Relaxed structures from a DFT study of interstitial H near the interface of amorphous ZrO2 on amorphous Al2O3

They can include metastable forms and reference structures, such as a clean host or a free molecule. Learned potentials proposed many of the starting structures, and made any amorphous part.

A periodic cell (Al52HO158Zr40, charge +1), relaxed in HSE06:
251
Lattice="11 0 0 0 11 0 0 0 23.5601" pbc="T T T"
O 0.695 4.502 0.147
Zr 0.006 6.532 0.216
Zr 4.599 2.225 0.446
Zr 1.085 9.459 0.373
O 2.278 0.133 0.542
O 9.582 3.062 0.528
O 3.832 5.362 0.529
O 6.988 7.19 0.531
Zr 8.079 1.784 0.81
Zr 7.952 8.844 1.047
O 9.911 8.167 1.063
Zr 4.413 9.985 1.051
O 8.479 10.912 1.407
O 1.367 7.61 1.478
O 4.311 7.722 1.46
O 7.41 4.954 1.603
O 0.828 1.921 1.657
O 6.224 9.749 1.772
Zr 5.366 5.737 1.946
O 4.299 1.024 2.001
O 4.974 3.626 2.054
O 10.172 5.743 2.124
Zr 10.954 3.763 2.172
O 0.589 9.916 2.315
O 6.914 1.607 2.613
O 3.178 9.809 2.654
Zr 2.006 0.575 2.754
Zr 10.656 8.099 3.011
O 1.581 4.287 3.075
O 8.458 8.944 3.113
Zr 2.952 7.873 3.266
Zr 8.327 5.34 3.375
O 3.914 6.094 3.399
O 6.674 6.671 3.411
Zr 7.404 10.75 3.352
Zr 5.137 2.346 3.624
O 9.462 3.548 3.589
O 1.225 7.048 4.009
O 3.254 1.567 4.112
O 6.97 3.962 4.238
O 8.947 0.687 4.296
O 9.412 6.963 4.367
O 0.934 0.733 4.465
O 6.13 9.637 4.532
Zr 2.643 4.922 4.581
O 4.416 3.902 4.735
Zr 7.504 7.946 4.908
O 10.953 8.992 4.909
Zr 8.311 2.501 5.069
O 3.502 8.421 5.102
O 6.388 1.602 5.267
Zr 10.38 10.812 5.545
O 1.813 3.369 5.664
O 8.58 9.528 5.745
O 7.546 6.019 5.783
Zr 2.307 1.377 5.962
Zr 5.874 4.726 5.969
Zr 0.036 7.157 5.979
O 1.714 5.897 6.179
Zr 4.793 9.468 6.164
O 4.125 0.427 6.323
O 9.994 1.956 6.283
O 10.309 5.189 6.282
O 4.293 5.968 6.54
O 7.697 3.581 6.745
O 6.512 8.324 6.702
O 1.258 10.86 6.772
O 4.933 3.343 7.252
Zr 0.822 4.13 7.261
O 1.157 8.1 7.411
Zr 5.748 1.443 7.461
Zr 8.663 5.283 7.503
O 7.79 0.852 7.638
Zr 7.822 9.741 7.598
O 9.93 10.494 7.623
Zr 2.937 6.901 7.691
O 9.481 7.273 7.683
O 1.619 2.315 7.927
O 5.833 10.393 7.928
H 6.195 6.435 8.04
O 3.802 8.747 7.966
O 6.441 5.498 8.067
Zr 9.597 1.616 8.261
O 10.078 3.739 8.407
Zr 0.759 9.863 8.461
O 1.617 5.469 8.566
O 4.027 1.027 8.929
Zr 5.029 4.209 9.11
O 6.176 2.455 9.252
O 0.049 0.751 9.536
O 8.658 5.57 9.543
O 4.138 6.092 9.473
O 8.384 9.242 9.474
Zr 4.341 10.054 9.546
Zr 2.264 1.747 9.802
O 3.226 3.66 9.796
O 2.221 10.437 9.787
Zr 9.508 7.44 9.9
O 0.083 8.723 10.046
O 8.982 2.187 10.114
O 5.784 8.502 10.173
O 2.306 7.426 10.334
Zr 2.108 5.379 10.536
Zr 9.627 4.057 10.631
O 0.844 3.732 10.654
O 5.864 10.951 10.691
Zr 5.627 1.879 11.126
O 5.591 4.037 11.105
O 10.695 6.072 11.091
Zr 4.483 7.307 11.139
Zr 7.313 9.606 11.194
Zr 10.213 0.863 11.478
O 3.711 1.604 11.467
O 3.684 9.155 11.456
O 8.478 7.841 11.583
Zr 1.577 8.964 11.601
O 1.308 1.442 11.763
O 8.252 0.33 11.918
O 8.26 4.469 12.128
O 3.264 5.913 12.213
O 6.189 6.569 12.207
O 10.198 2.74 12.264
Al 6.54 4.836 12.29
O 10.973 10.118 12.3
Al 0.903 3.181 12.377
Al 2.749 1.224 12.936
O 6.484 2.09 12.937
Al 10.796 6.285 12.875
O 1.151 7.468 13.022
Al 7.584 7.344 13.114
O 0.715 4.796 13.214
O 7.002 9.097 13.155
O 2.123 10.469 13.418
Al 8.123 1.329 13.515
O 2.22 2.893 13.564
O 9.129 6.31 13.683
O 4.253 0.646 13.838
O 9.836 0.754 13.842
Al 2.769 6.576 13.828
O 6.636 4.627 14.047
Al 8.421 4.557 14.149
O 3.575 8.181 14.122
Al 0.327 10.677 14.077
Al 5.639 1.521 14.415
O 8.654 2.822 14.444
Al 3.597 10.013 14.444
O 7.042 0.449 14.709
O 4.397 5.863 14.663
Al 6.865 9.674 14.834
Al 1.525 4.073 14.86
O 6.794 7.331 14.898
O 0.849 1.19 15.095
Al 10.22 2.121 15.094
Al 4.923 7.535 15.183
Al 5.415 4.613 15.309
O 1.955 5.818 15.268
O 5.191 9.489 15.421
O 10.809 9.641 15.409
O 10.823 3.836 15.493
O 5.235 2.814 15.563
O 8.226 9.174 15.844
O 8.422 5.206 15.974
O 3.061 10.783 15.968
Al 8.203 7.308 16.091
Al 2.176 1.321 16.241
O 2.376 3.174 16.187
O 9.973 7.079 16.391
O 9.613 1.22 16.496
Al 10.223 5.181 16.626
Al 9.311 10.42 16.555
Al 0.042 8.457 16.699
O 4.329 7.359 16.842
Al 2.223 6.237 17.01
O 5.835 4.88 17.066
Al 4.326 10.306 17.2
Al 5.486 2.412 17.34
O 1.609 7.912 17.362
O 5.278 0.736 17.465
Al 7.622 4.667 17.521
O 7.229 2.852 17.556
O 0.68 5.507 17.573
O 7.353 7.135 17.674
Al 8.495 1.66 17.753
O 10.339 9.699 17.828
O 8.009 10.981 17.814
O 2.429 1.527 17.951
Al 2.497 3.37 17.981
Al 5.612 7.615 17.993
O 9.541 4.366 18.12
O 3.151 5.171 18.085
O 5.524 9.339 18.194
O 2.955 10.061 18.421
O 4.36 3.155 18.576
Al 4.858 4.97 18.623
Al 2.101 8.65 18.902
Al 6.866 10.24 18.884
O 1.12 3.546 19.152
O 9.11 2.036 19.331
Al 0.1 5.052 19.252
O 7.582 5.111 19.272
O 5.287 6.571 19.347
Al 10.65 10.365 19.443
Al 2.629 0.503 19.46
Al 8.004 6.949 19.453
O 9.731 6.825 19.682
O 7.647 8.842 19.673
O 0.809 0.622 19.767
Al 8.767 3.813 19.78
O 0.64 8.969 19.866
O 2.997 7.908 20.206
O 6.654 0.406 20.28
O 1.082 6.207 20.26
Al 0.934 2.304 20.397
O 5.28 4.416 20.438
O 2.691 2.002 20.478
Al 3.913 3.216 20.602
Al 10.98 7.54 20.648
O 9.402 10.764 20.598
Al 8.219 1.255 20.713
O 10.203 4.206 20.757
O 3.689 10.639 20.783
O 7.769 3.002 21.033
Al 5.732 6.052 21.126
Al 2.657 6.301 21.056
O 7.248 6.971 21.161
O 2.936 4.529 21.394
Al 7.202 8.704 21.37
Al 3.922 8.9 21.376
Al 5.227 0.282 21.452
O 5.002 2.216 21.617
O 5.618 9.365 21.678
Al 6.328 3.436 21.837
O 4.347 6.931 21.911
O 0.403 2.393 22.114
Al 9.451 10.61 22.349
O 0.06 8.043 22.36
O 8.402 1.005 22.501
O 6.395 5.047 22.538
Al 10.306 3.842 22.567
O 8.32 9.276 22.609
O 1.995 6.384 22.782
O 9.379 5.487 22.973
O 3.121 8.883 23.076
O 10.993 10.915 23.09
O 5.055 0.337 23.238
Al 2.477 4.541 23.163
Al 1.234 1.527 23.489
O 6.528 2.695 23.518
O 2.733 2.768 23.473
Al 7.704 5.676 23.525
Al 3.499 7.079 23.542

A periodic cell (Al52HO158Zr40, net moment 1 μB), relaxed in HSE06:
251
Lattice="11 0 0 0 11 0 0 0 23.5601" pbc="T T T"
Al 3.283 7.125 0.083
O 0.699 4.5 0.158
Zr 0.018 6.546 0.176
Zr 4.614 2.232 0.431
Zr 1.1 9.457 0.39
O 9.598 3.074 0.526
O 7.111 7.246 0.497
O 2.286 0.144 0.579
O 3.733 5.401 0.555
Zr 8.111 1.787 0.811
Zr 4.473 9.97 1.04
O 10.088 8.266 1.066
Zr 8.041 8.89 1.055
O 1.653 7.553 1.266
O 4.371 7.749 1.426
O 8.559 10.936 1.424
O 7.414 4.983 1.601
O 0.85 1.941 1.68
O 6.303 9.785 1.738
Zr 5.333 5.759 1.901
O 4.341 1.051 1.993
O 4.986 3.647 2.012
O 10.218 5.841 2.115
Zr 10.997 3.805 2.176
O 0.742 9.809 2.381
O 6.953 1.615 2.596
O 3.305 9.847 2.678
Zr 2.068 0.576 2.76
O 1.589 4.313 3.114
Zr 10.649 8.051 3.073
O 8.493 8.938 3.111
Zr 2.98 7.906 3.233
Zr 8.283 5.343 3.398
O 3.93 6.113 3.373
O 6.657 6.697 3.382
Zr 7.428 10.773 3.388
Zr 5.169 2.37 3.602
O 9.476 3.589 3.57
O 1.261 7.078 3.896
O 3.286 1.57 4.113
O 9.021 0.704 4.245
O 6.958 3.943 4.225
O 9.397 6.956 4.39
O 0.967 0.724 4.459
O 6.107 9.61 4.478
Zr 2.679 4.969 4.621
O 4.423 3.898 4.709
Zr 7.477 7.953 4.883
Zr 8.344 2.503 5.031
O 10.922 8.955 4.967
O 3.494 8.412 5.1
O 6.441 1.513 5.187
Zr 10.405 10.818 5.537
O 1.839 3.389 5.67
O 7.531 6.005 5.72
O 8.535 9.593 5.688
Zr 2.312 1.391 5.962
Zr 5.853 4.757 5.99
O 1.619 5.923 6.148
Zr 10.921 7.151 6.084
Zr 4.788 9.47 6.133
O 4.122 0.425 6.316
O 10.026 1.952 6.276
O 10.221 5.171 6.29
O 4.175 5.913 6.429
O 7.737 3.503 6.698
O 6.513 8.344 6.672
O 1.259 10.864 6.77
O 4.912 3.304 7.213
Zr 0.748 4.128 7.217
Zr 5.758 1.452 7.43
O 1.139 8.099 7.444
Zr 8.529 5.26 7.534
O 7.794 0.848 7.631
Zr 7.825 9.759 7.566
O 9.917 10.48 7.603
Zr 2.903 6.883 7.658
O 9.458 7.277 7.673
O 1.57 2.312 7.92
O 3.793 8.73 7.933
O 5.832 10.393 7.901
O 6.452 5.345 7.978
Zr 9.578 1.633 8.262
O 10.03 3.74 8.43
O 1.525 5.468 8.521
Zr 0.735 9.87 8.463
O 4.047 1.05 8.918
Zr 5.147 4.263 9.049
O 6.21 2.439 9.215
H 6.085 7.86 9.294
O 4.073 6.072 9.416
O 0.01 0.738 9.527
O 8.331 9.215 9.461
Zr 4.295 10.084 9.475
O 8.616 5.584 9.563
O 3.263 3.635 9.721
O 2.21 10.472 9.733
Zr 2.275 1.798 9.779
Zr 9.507 7.433 9.928
O 5.772 8.407 10.022
O 0.078 8.711 10.047
O 8.969 2.181 10.126
Zr 2.21 5.317 10.443
O 2.292 7.399 10.393
Zr 9.622 4.066 10.633
O 0.869 3.742 10.657
O 5.873 10.897 10.667
Zr 5.63 1.868 11.067
O 5.61 4.027 11.075
O 10.612 6.069 11.129
Zr 4.319 7.27 11.244
Zr 7.368 9.662 11.227
O 3.753 9.256 11.336
Zr 10.258 0.86 11.468
O 3.727 1.618 11.458
O 8.449 7.866 11.591
Zr 1.642 8.949 11.604
O 1.324 1.454 11.742
O 8.28 0.316 11.923
O 8.254 4.462 12.136
O 10.205 2.733 12.25
O 6.166 6.562 12.221
Al 6.532 4.837 12.276
O 3.168 5.784 12.265
O 10.989 10.125 12.309
Al 0.904 3.206 12.38
Al 2.758 1.233 12.92
O 6.497 2.068 12.893
Al 10.776 6.282 12.897
Al 7.547 7.344 13.114
O 1.122 7.458 13.077
O 6.975 9.108 13.158
O 0.633 4.769 13.275
O 2.14 10.479 13.415
Al 8.139 1.344 13.511
O 2.209 2.89 13.568
O 9.091 6.324 13.695
O 4.26 0.654 13.831
Al 2.709 6.587 13.817
O 9.838 0.757 13.854
O 6.623 4.614 14.038
Al 8.409 4.563 14.133
O 3.59 8.185 14.086
Al 0.332 10.673 14.073
Al 5.648 1.536 14.385
O 8.661 2.831 14.442
Al 3.605 10.025 14.437
O 7.047 0.46 14.702
O 4.386 5.87 14.675
Al 6.86 9.687 14.838
Al 1.511 4.069 14.867
O 6.78 7.334 14.904
O 0.85 1.181 15.108
Al 10.223 2.115 15.106
Al 4.914 7.531 15.178
Al 5.405 4.619 15.301
O 1.949 5.812 15.277
O 5.186 9.497 15.426
O 10.808 9.637 15.406
O 5.237 2.818 15.545
O 10.828 3.806 15.541
O 8.224 9.173 15.835
O 8.42 5.203 15.974
O 3.063 10.781 15.961
Al 8.199 7.301 16.084
Al 2.187 1.32 16.238
O 2.39 3.172 16.186
O 9.971 7.073 16.392
O 9.605 1.211 16.499
Al 9.315 10.412 16.548
Al 10.224 5.173 16.628
Al 0.044 8.449 16.691
O 4.329 7.377 16.845
Al 2.225 6.229 17.01
O 5.836 4.875 17.063
Al 4.341 10.304 17.185
Al 5.485 2.419 17.321
O 1.612 7.906 17.349
O 5.27 0.748 17.441
O 7.23 2.845 17.537
Al 7.624 4.653 17.51
O 0.687 5.494 17.566
O 7.351 7.145 17.675
Al 8.483 1.646 17.753
O 10.343 9.695 17.822
O 8.011 10.964 17.82
O 2.45 1.526 17.949
Al 2.511 3.368 17.979
Al 5.612 7.624 17.997
O 9.551 4.362 18.123
O 3.166 5.169 18.084
O 5.541 9.35 18.198
O 2.966 10.056 18.402
O 4.38 3.159 18.588
Al 4.877 4.976 18.632
Al 2.117 8.644 18.885
Al 6.891 10.218 18.91
O 1.136 3.531 19.153
Al 0.114 5.034 19.24
O 9.093 2.044 19.327
O 7.582 5.102 19.254
O 5.293 6.58 19.356
Al 10.671 10.365 19.43
Al 2.656 0.49 19.454
Al 7.991 6.935 19.459
O 9.72 6.821 19.679
O 7.652 8.823 19.706
O 0.832 0.617 19.763
Al 8.777 3.821 19.779
O 0.655 8.966 19.845
O 1.103 6.216 20.189
O 3.019 7.907 20.18
O 6.67 0.403 20.285
Al 0.97 2.293 20.403
O 2.723 1.986 20.476
O 5.306 4.428 20.455
Al 3.943 3.206 20.586
Al 10.99 7.531 20.614
O 9.423 10.779 20.578
Al 8.227 1.267 20.718
O 10.218 4.211 20.752
O 3.719 10.618 20.765
Al 2.671 6.296 21.02
O 7.79 3.023 21.052
Al 5.692 6.071 21.175
O 7.24 6.943 21.176
Al 5.24 0.27 21.448
O 2.954 4.514 21.36
Al 7.222 8.678 21.411
Al 3.937 8.865 21.391
O 5.029 2.217 21.607
O 5.636 9.351 21.702
Al 6.341 3.453 21.849
O 4.298 6.941 21.941
O 0.423 2.399 22.113
O 0.04 8.039 22.318
Al 9.493 10.622 22.326
O 8.433 1.007 22.495
Al 10.317 3.84 22.566
O 6.358 5.06 22.594
O 8.37 9.289 22.602
O 1.931 6.337 22.677
O 9.393 5.485 22.962
Al 2.467 4.538 23.128
O 3.098 8.92 23.057
O 0.024 10.933 23.088
O 5.061 0.341 23.227
Al 1.243 1.533 23.508
O 6.551 2.688 23.512
O 2.743 2.769 23.456
Al 7.721 5.69 23.525

A periodic cell (Al52HO158Zr40, charge -1), relaxed in HSE06:
251
Lattice="11 0 0 0 11 0 0 0 23.5601" pbc="T T T"
Al 3.264 7.144 0.093
O 0.703 4.516 0.152
Zr 0.014 6.561 0.177
Zr 4.63 2.238 0.423
Zr 1.091 9.472 0.396
O 9.602 3.091 0.523
O 3.721 5.418 0.549
O 7.119 7.274 0.477
O 2.278 0.153 0.578
Zr 8.121 1.781 0.797
O 10.083 8.286 1.057
Zr 8.028 8.931 1.068
Zr 4.466 9.984 1.053
O 1.663 7.565 1.244
O 4.365 7.759 1.434
O 8.59 10.936 1.371
O 7.391 5.003 1.615
O 0.854 1.967 1.676
O 6.295 9.823 1.753
Zr 5.308 5.77 1.905
O 4.316 1.055 1.979
O 4.969 3.65 2.001
O 10.227 5.87 2.104
Zr 10.984 3.836 2.177
O 0.723 9.82 2.377
O 6.915 1.601 2.486
O 3.284 9.848 2.679
Zr 2.052 0.584 2.761
O 1.573 4.341 3.11
Zr 10.604 8.065 3.069
O 8.464 8.952 3.116
Zr 2.963 7.915 3.258
Zr 8.22 5.337 3.444
O 3.905 6.109 3.381
O 6.613 6.717 3.36
Zr 7.379 10.811 3.457
Zr 5.173 2.349 3.577
O 9.452 3.614 3.568
O 1.226 7.125 3.883
O 9.072 0.73 4.144
O 3.293 1.527 4.115
O 6.897 3.898 4.215
O 9.352 6.95 4.38
O 0.958 0.722 4.455
O 6.027 9.561 4.458
Zr 2.676 4.953 4.644
O 4.379 3.832 4.727
Zr 7.421 7.965 4.859
O 6.537 1.352 4.956
Zr 8.331 2.482 4.992
O 10.835 8.953 4.974
O 3.443 8.42 5.133
Zr 10.366 10.835 5.513
O 1.786 3.36 5.633
O 8.42 9.705 5.641
O 7.48 5.965 5.653
Zr 2.316 1.381 5.961
Zr 5.782 4.714 6.025
O 1.549 5.909 6.119
Zr 10.852 7.137 6.066
Zr 4.761 9.465 6.169
O 9.982 1.908 6.271
O 10.17 5.154 6.275
O 4.135 0.442 6.353
O 4.093 5.881 6.386
O 6.487 8.328 6.646
O 7.737 3.454 6.669
O 1.242 10.861 6.758
Zr 0.704 4.084 7.187
O 4.925 3.276 7.283
O 1.062 8.091 7.423
Zr 8.475 5.231 7.497
Zr 2.809 6.88 7.64
O 9.365 7.292 7.619
Zr 7.772 9.732 7.572
O 9.873 10.476 7.577
O 7.698 0.833 7.723
Zr 5.642 1.432 7.666
O 1.623 2.304 7.904
O 6.432 5.298 7.914
O 3.748 8.7 7.957
O 5.785 10.321 7.961
Zr 9.511 1.601 8.259
O 10.008 3.688 8.406
Zr 0.716 9.886 8.447
O 1.511 5.374 8.48
O 4.033 0.981 8.98
Zr 5.184 4.36 9.236
O 6.169 2.487 9.373
O 3.906 6.085 9.362
O 10.987 0.743 9.504
O 8.63 5.554 9.522
O 8.328 9.241 9.463
Zr 4.307 9.952 9.584
Zr 2.293 1.85 9.798
O 3.252 3.655 9.806
O 2.182 10.383 9.794
Zr 9.436 7.439 9.89
O 10.928 8.805 10.016
O 8.95 2.171 10.134
H 6.054 5.867 10.156
O 1.939 7.372 10.153
O 5.832 8.503 10.188
Zr 2.066 5.41 10.448
O 0.822 3.735 10.63
Zr 9.609 4.045 10.607
O 5.815 10.917 10.749
Zr 4.739 7.082 11.032
O 10.605 6.067 11.1
Zr 5.592 1.861 11.204
Zr 7.318 9.63 11.205
O 5.444 3.959 11.318
O 3.64 8.923 11.319
Zr 10.233 0.85 11.455
O 3.683 1.561 11.479
Zr 1.554 8.878 11.467
O 8.45 7.84 11.591
O 1.3 1.464 11.741
O 8.269 0.326 11.936
O 8.248 4.459 12.133
O 3.256 6.026 12.127
O 10.193 2.736 12.259
Al 6.539 4.822 12.321
O 0.003 10.119 12.287
Al 0.895 3.191 12.357
O 6.211 6.569 12.376
Al 2.734 1.22 12.94
Al 10.791 6.281 12.861
O 6.521 2.063 12.982
O 1.138 7.462 13.01
O 0.715 4.799 13.202
Al 7.621 7.368 13.161
O 7.04 9.115 13.191
O 2.148 10.501 13.429
Al 8.152 1.32 13.529
O 2.215 2.899 13.553
O 9.139 6.312 13.7
O 4.282 0.657 13.842
Al 2.76 6.636 13.765
O 9.858 0.743 13.861
Al 0.357 10.666 14.05
Al 8.44 4.549 14.146
O 6.663 4.606 14.084
O 3.564 8.212 14.17
Al 3.601 10.032 14.449
Al 5.667 1.514 14.451
O 8.685 2.819 14.458
O 4.416 5.874 14.643
O 7.078 0.449 14.759
Al 1.544 4.093 14.836
O 6.812 7.354 14.945
Al 6.888 9.676 14.866
O 0.873 1.193 15.1
Al 10.253 2.117 15.092
O 1.985 5.838 15.231
Al 4.927 7.541 15.183
Al 5.421 4.623 15.311
O 5.208 9.504 15.448
O 10.838 9.641 15.398
O 10.848 3.841 15.484
O 5.239 2.823 15.576
O 8.261 9.178 15.862
O 8.452 5.213 15.983
O 3.088 10.807 15.971
Al 8.224 7.318 16.118
Al 2.204 1.34 16.233
O 2.397 3.193 16.175
O 9.997 7.085 16.402
O 9.647 1.228 16.506
Al 9.349 10.431 16.546
Al 10.254 5.186 16.615
Al 0.072 8.463 16.689
O 4.343 7.357 16.849
Al 2.271 6.248 16.977
O 5.859 4.886 17.068
Al 4.365 10.316 17.186
Al 5.509 2.428 17.342
O 1.639 7.916 17.342
O 5.303 0.754 17.45
O 7.257 2.855 17.541
Al 7.647 4.663 17.51
O 0.73 5.497 17.535
O 7.366 7.153 17.691
Al 8.515 1.659 17.751
O 10.377 9.712 17.817
O 8.041 10.979 17.821
O 2.472 1.547 17.943
Al 2.526 3.389 17.968
Al 5.624 7.627 18.001
O 9.592 4.375 18.119
O 3.192 5.174 18.062
O 5.561 9.353 18.195
O 2.984 10.07 18.398
O 4.398 3.169 18.593
Al 4.895 4.985 18.635
Al 2.136 8.656 18.882
Al 6.913 10.228 18.905
O 1.156 3.546 19.145
Al 0.141 5.05 19.221
O 7.612 5.111 19.248
O 9.127 2.059 19.324
O 5.301 6.587 19.358
Al 10.69 10.378 19.433
Al 2.671 0.506 19.45
Al 8.01 6.947 19.464
O 9.741 6.837 19.668
O 7.675 8.837 19.704
O 0.848 0.635 19.753
Al 8.806 3.835 19.777
O 0.676 8.979 19.842
O 1.127 6.237 20.165
O 3.039 7.922 20.175
O 6.684 0.418 20.27
Al 0.982 2.311 20.401
O 2.733 2.001 20.472
O 5.321 4.441 20.453
Al 3.957 3.218 20.586
Al 0.009 7.543 20.61
O 9.439 10.788 20.573
Al 8.242 1.278 20.705
O 10.242 4.231 20.75
O 3.729 10.633 20.759
O 7.802 3.037 21.031
Al 2.688 6.312 21.018
Al 5.701 6.083 21.182
O 7.249 6.954 21.163
Al 5.255 0.28 21.442
O 2.966 4.528 21.352
Al 7.234 8.687 21.41
Al 3.947 8.88 21.395
O 5.046 2.223 21.591
O 5.649 9.363 21.68
Al 6.359 3.464 21.842
O 4.306 6.953 21.94
O 0.433 2.415 22.109
O 0.04 8.051 22.31
Al 9.492 10.633 22.329
O 8.437 1.022 22.47
Al 10.322 3.856 22.569
O 6.372 5.073 22.59
O 8.373 9.301 22.596
O 1.929 6.349 22.66
O 9.389 5.495 22.962
Al 2.469 4.55 23.121
O 3.106 8.935 23.052
O 0.031 10.948 23.073
O 5.062 0.343 23.219
O 2.756 2.78 23.441
Al 1.248 1.549 23.509
O 6.559 2.701 23.49
Al 7.721 5.707 23.545
